Relaxed point defects in SnMn4Rh4Sb3Co4 (P4/mmm)

Each is one defect in a periodic cell, named by the atoms that it adds and removes. Nearby atoms may have rearranged, and its site needn't be the most stable one. Unless it was free, the lattice is the bulk crystal's, which may come from another functional.

One Co vacancy (Co19Mn20Rh20Sb15Sn5, net moment 112.2 μB), relaxed in r2SCAN:
79
Lattice="-4.3336 -8.6672 0 -8.6672 4.3336 0 -4.3336 0 -12.2877" pbc="T T T"
Mn -10.831 -6.499 -12.286
Sn -13.001 -4.333 -12.272
Mn -10.843 -2.168 -12.277
Mn -6.501 -2.167 -12.283
Sn -13.006 -0.004 -12.279
Sn -8.663 0.003 -12.277
Mn -10.827 2.168 -12.277
Rh -8.666 -6.499 -10.703
Rh -15.174 -4.333 -10.666
Rh -10.828 -4.333 -10.666
Rh -6.508 -4.331 -10.667
Rh -8.669 -2.171 -10.668
Rh -10.835 0.001 -10.668
Rh -6.493 -0.001 -10.667
Rh -12.999 2.172 -10.668
Rh -13.033 -2.165 -10.644
Rh -8.635 2.167 -10.646
Sb -10.843 -2.167 -9.068
Sb -6.5 -2.166 -9.069
Sb -10.825 2.168 -9.069
Sb -10.764 -6.501 -9.018
Sb -6.571 -6.499 -9.017
Mn -8.668 -4.375 -9.022
Mn -13.001 -4.333 -9.05
Mn -13.002 0.006 -9.048
Mn -8.666 -0.005 -9.048
Mn -4.333 0.044 -9.021
Co -15.145 -4.354 -7.621
Co -10.856 -4.313 -7.621
Co -6.479 -4.311 -7.621
Co -13.013 -2.162 -7.616
Co -8.672 -2.184 -7.62
Co -4.329 -2.149 -7.62
Co -10.834 0.001 -7.618
Co -6.521 -0.021 -7.621
Co -8.656 2.162 -7.614
Mn -10.787 -6.501 -6.169
Mn -6.547 -6.5 -6.17
Sb -8.668 -4.414 -6.186
Sb -4.333 0.08 -6.186
Sb -13.001 -4.334 -6.145
Sb -4.335 -4.323 -6.147
Mn -10.837 -2.17 -6.146
Mn -6.5 -2.166 -6.145
Sb -8.665 -0.009 -6.147
Mn -10.831 2.17 -6.145
Co -10.833 -4.343 -4.673
Co -6.504 -4.336 -4.674
Co -13.005 -2.162 -4.676
Co -8.668 -2.201 -4.692
Co -4.332 -2.13 -4.692
Co -10.834 0 -4.672
Co -6.497 0.003 -4.673
Co -2.168 0.006 -4.673
Co -8.661 2.162 -4.671
Co -8.667 -6.5 -4.625
Sb -6.496 -6.499 -3.219
Mn -13 -4.336 -3.244
Mn -8.667 -4.333 -3.239
Mn -4.337 -4.323 -3.249
Sb -10.832 -2.172 -3.227
Sb -6.501 -2.166 -3.227
Mn -8.663 -0.01 -3.245
Mn -4.334 0 -3.238
Sb -10.837 2.17 -3.223
Sb -6.503 2.164 -3.214
Rh -8.665 -6.499 -1.607
Rh -4.331 -6.497 -1.632
Rh -10.831 -4.335 -1.614
Rh -6.503 -4.33 -1.615
Rh -8.668 -2.17 -1.615
Rh -4.338 -2.163 -1.614
Rh -10.832 0.001 -1.623
Rh -6.502 -0.003 -1.609
Rh -2.167 -0.001 -1.616
Rh -8.667 2.161 -1.616
Sn -13 -4.334 -0.006
Sn -4.333 -4.332 -0.006
Mn -10.835 -2.166 0.001
